Relaxed structures from a DFT study of MoO2(HBr)(NH2) adsorbed on Mo/N-terminated β-Mo2N(001)

They can include metastable forms and reference structures, such as a clean host or a free molecule. Learned potentials proposed many of the starting structures, and made any amorphous part.

A slab (BrH3Mo73N37O2), relaxed in rev-vdW-DF2 with the first 72 atoms held:
116
Lattice="12.0037 0 0 -3.0009 9.0027 0 0 0 27.5" pbc="T T F"
Mo 1.511 1.5 6
Mo 7.512 1.5 6
Mo -1.49 4.501 6
Mo 4.511 4.501 6
Mo 1.51 7.502 6
Mo 7.512 7.502 6
N 0.01 0 6.094
N 6.012 0 6.094
N 3.011 3.001 6.094
N 9.013 3.001 6.094
N 0.01 6.002 6.094
N 6.012 6.002 6.094
Mo 4.511 1.5 6.189
Mo 10.513 1.5 6.189
Mo 1.511 4.501 6.189
Mo 7.512 4.501 6.189
Mo -1.49 7.502 6.189
Mo 4.511 7.502 6.189
Mo 3.011 0 7.997
Mo 9.013 0 7.997
Mo 0.01 3.001 7.997
Mo 6.012 3.001 7.997
Mo 3.011 6.002 7.997
Mo 9.013 6.002 7.997
N 1.511 1.5 8.091
N 7.512 1.5 8.091
N -1.49 4.501 8.091
N 4.511 4.501 8.091
N 1.51 7.502 8.091
N 7.512 7.502 8.091
Mo 0.01 0 8.185
Mo 6.012 0 8.185
Mo 3.011 3.001 8.185
Mo 9.013 3.001 8.185
Mo 0.01 6.002 8.185
Mo 6.012 6.002 8.185
Mo 4.511 1.5 9.993
Mo 10.513 1.5 9.993
Mo 1.511 4.501 9.993
Mo 7.512 4.501 9.993
Mo -1.49 7.502 9.993
Mo 4.511 7.502 9.993
N 3.011 0 10.088
N 9.013 0 10.088
N 0.01 3.001 10.088
N 6.012 3.001 10.088
N 3.011 6.002 10.088
N 9.013 6.002 10.088
Mo 1.511 1.5 10.182
Mo 7.512 1.5 10.182
Mo -1.49 4.501 10.182
Mo 4.511 4.501 10.182
Mo 1.51 7.502 10.182
Mo 7.512 7.502 10.182
Mo 0.01 0 11.99
Mo 6.012 0 11.99
Mo 3.011 3.001 11.99
Mo 9.013 3.001 11.99
Mo 0.01 6.002 11.99
Mo 6.012 6.002 11.99
N 4.511 1.5 12.084
N 10.513 1.5 12.084
N 1.511 4.501 12.084
N 7.512 4.501 12.084
N -1.49 7.502 12.084
N 4.511 7.502 12.084
Mo 3.011 0 12.178
Mo 9.013 0 12.178
Mo 0.01 3.001 12.178
Mo 6.012 3.001 12.178
Mo 3.011 6.002 12.178
Mo 9.013 6.002 12.178
N 0.009 0.002 14.049
N 3.004 3.009 14.032
N 3.014 8.999 14.031
Mo 1.525 1.515 14.119
N 9.012 2.997 14.055
N -0.002 6.019 14.051
N 6.021 5.989 14.05
Mo 7.494 1.475 14.153
Mo -1.494 4.503 14.16
Mo 4.503 4.472 14.152
Mo -1.529 7.47 14.244
Mo 1.526 7.534 14.157
Mo 7.522 7.498 14.153
Mo 4.509 1.51 14.26
Mo 10.511 1.497 14.258
Mo 1.504 4.518 14.254
Mo 7.543 4.522 14.253
Mo 4.511 7.487 14.256
Mo 9.028 0 15.975
Mo -0.005 2.993 15.97
Mo 9.056 3.013 16.048
Mo 0.004 5.968 16.041
Mo 3.019 5.99 15.967
Mo 9.008 5.992 15.97
Mo 6.014 6.056 16.04
Mo 8.97 8.987 16.044
Mo 3.028 0.024 16.067
Mo 5.994 2.961 16.058
Mo 5.952 0.046 16.159
N 1.448 1.512 16.213
Mo 3.064 2.974 16.167
N 7.584 1.481 16.266
N 4.541 4.551 16.275
N 1.522 7.429 16.262
N -1.495 4.513 16.36
N 7.523 7.489 16.355
Mo 4.409 1.517 18.012
O 3.175 2.89 18.18
O 5.949 2.866 18.168
N 5.979 0.068 18.317
H 5.608 3.707 18.535
H 6.854 0.418 18.721
Br -0.272 8.689 18.678
H 2.749 8.182 18.771

A slab (BrH3Mo73N37O2), relaxed in rev-vdW-DF2 with the first 72 atoms held:
116
Lattice="12.0037 0 0 -3.0009 9.0027 0 0 0 27.5" pbc="T T F"
Mo 1.511 1.5 6
Mo 7.512 1.5 6
Mo -1.49 4.501 6
Mo 4.511 4.501 6
Mo 1.51 7.502 6
Mo 7.512 7.502 6
N 0.01 0 6.094
N 6.012 0 6.094
N 3.011 3.001 6.094
N 9.013 3.001 6.094
N 0.01 6.002 6.094
N 6.012 6.002 6.094
Mo 4.511 1.5 6.189
Mo 10.513 1.5 6.189
Mo 1.511 4.501 6.189
Mo 7.512 4.501 6.189
Mo -1.49 7.502 6.189
Mo 4.511 7.502 6.189
Mo 3.011 0 7.997
Mo 9.013 0 7.997
Mo 0.01 3.001 7.997
Mo 6.012 3.001 7.997
Mo 3.011 6.002 7.997
Mo 9.013 6.002 7.997
N 1.511 1.5 8.091
N 7.512 1.5 8.091
N -1.49 4.501 8.091
N 4.511 4.501 8.091
N 1.51 7.502 8.091
N 7.512 7.502 8.091
Mo 0.01 0 8.185
Mo 6.012 0 8.185
Mo 3.011 3.001 8.185
Mo 9.013 3.001 8.185
Mo 0.01 6.002 8.185
Mo 6.012 6.002 8.185
Mo 4.511 1.5 9.993
Mo 10.513 1.5 9.993
Mo 1.511 4.501 9.993
Mo 7.512 4.501 9.993
Mo -1.49 7.502 9.993
Mo 4.511 7.502 9.993
N 3.011 0 10.088
N 9.013 0 10.088
N 0.01 3.001 10.088
N 6.012 3.001 10.088
N 3.011 6.002 10.088
N 9.013 6.002 10.088
Mo 1.511 1.5 10.182
Mo 7.512 1.5 10.182
Mo -1.49 4.501 10.182
Mo 4.511 4.501 10.182
Mo 1.51 7.502 10.182
Mo 7.512 7.502 10.182
Mo 0.01 0 11.99
Mo 6.012 0 11.99
Mo 3.011 3.001 11.99
Mo 9.013 3.001 11.99
Mo 0.01 6.002 11.99
Mo 6.012 6.002 11.99
N 4.511 1.5 12.084
N 10.513 1.5 12.084
N 1.511 4.501 12.084
N 7.512 4.501 12.084
N -1.49 7.502 12.084
N 4.511 7.502 12.084
Mo 3.011 0 12.178
Mo 9.013 0 12.178
Mo 0.01 3.001 12.178
Mo 6.012 3.001 12.178
Mo 3.011 6.002 12.178
Mo 9.013 6.002 12.178
N 9.007 3.008 14.034
N 6 6.015 14.044
N -2.982 8.995 14.037
N 6.013 0.004 14.052
Mo 1.5 1.485 14.128
Mo 7.528 1.524 14.136
N 3.018 3 14.052
N 0.024 5.988 14.056
Mo 7.524 7.518 14.123
Mo 10.527 1.5 14.236
Mo 4.501 4.513 14.153
Mo 10.499 4.469 14.164
Mo 1.516 7.503 14.163
Mo 4.512 1.499 14.262
Mo 1.545 4.527 14.25
Mo 7.515 4.522 14.256
Mo -1.486 7.483 14.255
Mo 4.478 7.481 14.252
Mo 3.019 0.001 15.973
Mo -0.052 2.924 16.03
Mo 3.038 3.018 16.048
Mo 5.994 3.006 15.968
Mo 0.02 6.019 16.047
Mo 3.008 6.007 15.975
Mo 6.011 5.964 16.035
Mo 9.01 6.008 15.965
Mo 2.98 8.993 16.046
Mo 9.032 0.052 16.078
Mo -0.019 0.073 16.183
N 1.576 1.51 16.242
N 7.449 1.54 16.245
Mo 9.107 2.974 16.159
N 7.52 7.45 16.236
N 4.499 4.522 16.348
N -1.467 4.553 16.293
N 1.514 7.496 16.354
O 9.118 0.146 18.07
Mo 10.504 1.339 18.062
O -0.049 0.165 18.178
N 9.12 2.995 18.318
H 9.431 3.877 18.732
H 8.237 2.73 18.766
Br 0.277 3.172 19.209
H 0.082 2.86 20.676
